Relaxed structures: F-43m InSb(110) on Pnma SnSe(100)

3 cells of InSb(110) on 5 of SnSe(100), with [1-10] along [001]; the film is strained by +5.0% and −0.2% in the plane and −2.1% along its normal. The learned potential PET-MAD placed the film on the substrate, for up to three pairs of terminations. DFT then relaxed up to 6 Å on each side of the interface, with the rest of the substrate held and the rest of the film rigid, and the same atoms of each slab alone.

The interface (30 In, 30 Sb, 40 Se and 40 Sn atoms), relaxed in r2SCAN+rVV10:
140
Lattice="0 4.6081 0 -20.561 0 0 0 0 57.6" pbc="T T F"
Sn -17.493 4.126 6.819
Sn -13.381 4.126 6.819
Sn -9.268 4.126 6.819
Sn -5.156 4.126 6.819
Sn -1.044 4.126 6.819
Se -19.549 2.27 7.124
Se -15.437 2.27 7.124
Se -11.324 2.27 7.124
Se -7.212 2.27 7.124
Se -3.1 2.27 7.124
Se -17.494 4.575 9.521
Se -13.382 4.575 9.521
Se -9.27 4.575 9.521
Se -5.158 4.575 9.521
Se -1.046 4.575 9.521
Sn -19.551 1.81 9.823
Sn -15.439 1.81 9.823
Sn -11.327 1.81 9.823
Sn -7.215 1.81 9.823
Sn -3.103 1.81 9.823
Sn -17.477 2.869 12.583
Sn -13.365 2.869 12.583
Sn -9.252 2.869 12.583
Sn -5.14 2.869 12.583
Sn -1.028 2.869 12.583
Se -19.533 0.089 12.918
Se -15.421 0.089 12.918
Se -11.309 0.089 12.918
Se -7.196 0.089 12.918
Se -3.084 0.089 12.918
Se -17.477 2.393 15.308
Se -13.365 2.393 15.308
Se -9.252 2.393 15.308
Se -5.14 2.393 15.308
Se -1.028 2.393 15.308
Sn -19.533 0.565 15.643
Sn -15.421 0.565 15.643
Sn -11.309 0.565 15.643
Sn -7.196 0.565 15.643
Sn -3.084 0.565 15.643
Sn -17.477 4.043 18.326
Sn -13.365 4.043 18.326
Sn -9.252 4.043 18.326
Sn -5.14 4.043 18.326
Sn -1.028 4.043 18.326
Se -19.533 2.216 18.661
Se -15.421 2.216 18.661
Se -11.309 2.216 18.661
Se -7.196 2.216 18.661
Se -3.084 2.216 18.661
Se -17.477 4.519 21.051
Se -13.365 4.519 21.051
Se -9.252 4.519 21.051
Se -5.14 4.519 21.051
Se -1.028 4.519 21.051
Sn -19.533 1.739 21.386
Sn -15.421 1.739 21.386
Sn -11.309 1.739 21.386
Sn -7.196 1.739 21.386
Sn -3.084 1.739 21.386
Sn -13.348 2.851 24.138
Sn -9.248 2.851 24.152
Sn -5.123 2.85 24.156
Sn -0.976 2.864 24.16
Se -15.422 0.098 24.264
Se -7.188 0.087 24.274
Sn -17.473 2.878 24.314
Se -3.052 0.093 24.385
Se -19.5 0.121 24.537
Se -11.302 0.094 24.498
Se -13.367 2.425 26.872
Se -9.212 2.391 26.89
Se -5.12 2.424 26.919
Se -1.023 2.408 26.868
Sn -15.371 0.5 27.004
Sn -7.145 0.481 27.02
Sn -3.081 0.527 27.073
Sn -11.307 0.572 27.179
Se -17.44 2.44 27.179
Sn -19.551 0.538 27.261
Sb -14.943 0.389 30.086
Sb -1.262 0.414 30.071
Sb -8.144 0.541 30.128
In -16.53 2.69 30.459
In -2.689 2.722 30.806
In -9.592 2.849 30.782
In -20.275 0.438 32.473
In -13.466 0.458 32.495
In -6.587 0.461 32.493
Sb -18.572 2.74 32.46
Sb -11.783 2.77 32.531
Sb -4.908 2.762 32.527
Sb -15.151 0.456 34.773
Sb -8.297 0.456 34.773
Sb -1.444 0.456 34.773
In -16.844 2.759 34.773
In -9.99 2.759 34.773
In -3.136 2.759 34.773
In -20.271 0.455 37.033
In -13.417 0.455 37.033
In -6.563 0.455 37.033
Sb -18.578 2.76 37.033
Sb -11.724 2.76 37.033
Sb -4.87 2.76 37.033
Sb -15.151 0.456 39.293
Sb -8.297 0.456 39.293
Sb -1.444 0.456 39.293
In -16.844 2.759 39.292
In -9.99 2.759 39.292
In -3.136 2.759 39.292
In -20.271 0.455 41.552
In -13.417 0.455 41.552
In -6.563 0.455 41.552
Sb -18.578 2.76 41.552
Sb -11.724 2.76 41.552
Sb -4.87 2.76 41.552
Sb -15.151 0.456 43.812
Sb -8.297 0.456 43.812
Sb -1.444 0.456 43.812
In -16.844 2.759 43.812
In -9.99 2.759 43.812
In -3.136 2.759 43.812
In -20.271 0.455 46.071
In -13.417 0.455 46.071
In -6.563 0.455 46.071
Sb -18.578 2.76 46.072
Sb -11.724 2.76 46.072
Sb -4.87 2.76 46.072
Sb -15.203 0.459 48.31
Sb -8.35 0.459 48.31
Sb -1.496 0.459 48.31
In -16.886 2.763 48.382
In -10.033 2.763 48.382
In -3.179 2.763 48.382
In -19.805 0.46 49.983
In -12.951 0.46 49.983
In -6.097 0.46 49.983
Sb -18.422 2.764 50.797
Sb -11.568 2.764 50.797
Sb -4.714 2.764 50.797

The strained slab of F-43m InSb(110) alone (30 In and 30 Sb atoms), relaxed in r2SCAN+rVV10:
60
Lattice="0 4.6081 0 -20.561 0 0 0 0 34.56" pbc="T T F"
Sb -14.961 0.448 6.885
Sb -8.108 0.448 6.885
Sb -1.254 0.448 6.885
In -16.351 2.752 7.713
In -9.497 2.752 7.713
In -2.643 2.752 7.713
In -20.302 0.447 9.301
In -13.448 0.447 9.301
In -6.594 0.447 9.301
Sb -18.606 2.751 9.391
Sb -11.752 2.751 9.391
Sb -4.899 2.751 9.392
Sb -15.125 0.444 11.63
Sb -8.271 0.444 11.63
Sb -1.417 0.444 11.63
In -16.817 2.747 11.629
In -9.964 2.747 11.629
In -3.11 2.747 11.629
In -20.244 0.443 13.889
In -13.391 0.443 13.889
In -6.537 0.443 13.889
Sb -18.551 2.748 13.889
Sb -11.698 2.748 13.889
Sb -4.844 2.748 13.889
Sb -15.125 0.444 16.149
Sb -8.271 0.444 16.149
Sb -1.417 0.444 16.149
In -16.817 2.747 16.148
In -9.964 2.747 16.148
In -3.11 2.747 16.148
In -20.244 0.443 18.408
In -13.391 0.443 18.408
In -6.537 0.443 18.408
Sb -18.551 2.748 18.408
Sb -11.698 2.748 18.408
Sb -4.844 2.748 18.408
Sb -15.125 0.444 20.668
Sb -8.271 0.444 20.668
Sb -1.417 0.444 20.668
In -16.817 2.747 20.668
In -9.964 2.747 20.668
In -3.11 2.747 20.668
In -20.244 0.443 22.927
In -13.391 0.443 22.927
In -6.537 0.443 22.927
Sb -18.551 2.748 22.928
Sb -11.698 2.748 22.928
Sb -4.844 2.748 22.928
Sb -15.177 0.447 25.166
Sb -8.323 0.447 25.166
Sb -1.47 0.447 25.166
In -16.86 2.751 25.238
In -10.006 2.751 25.238
In -3.153 2.751 25.238
In -19.779 0.448 26.839
In -12.925 0.448 26.839
In -6.071 0.448 26.839
Sb -18.395 2.752 27.653
Sb -11.542 2.752 27.653
Sb -4.688 2.752 27.653
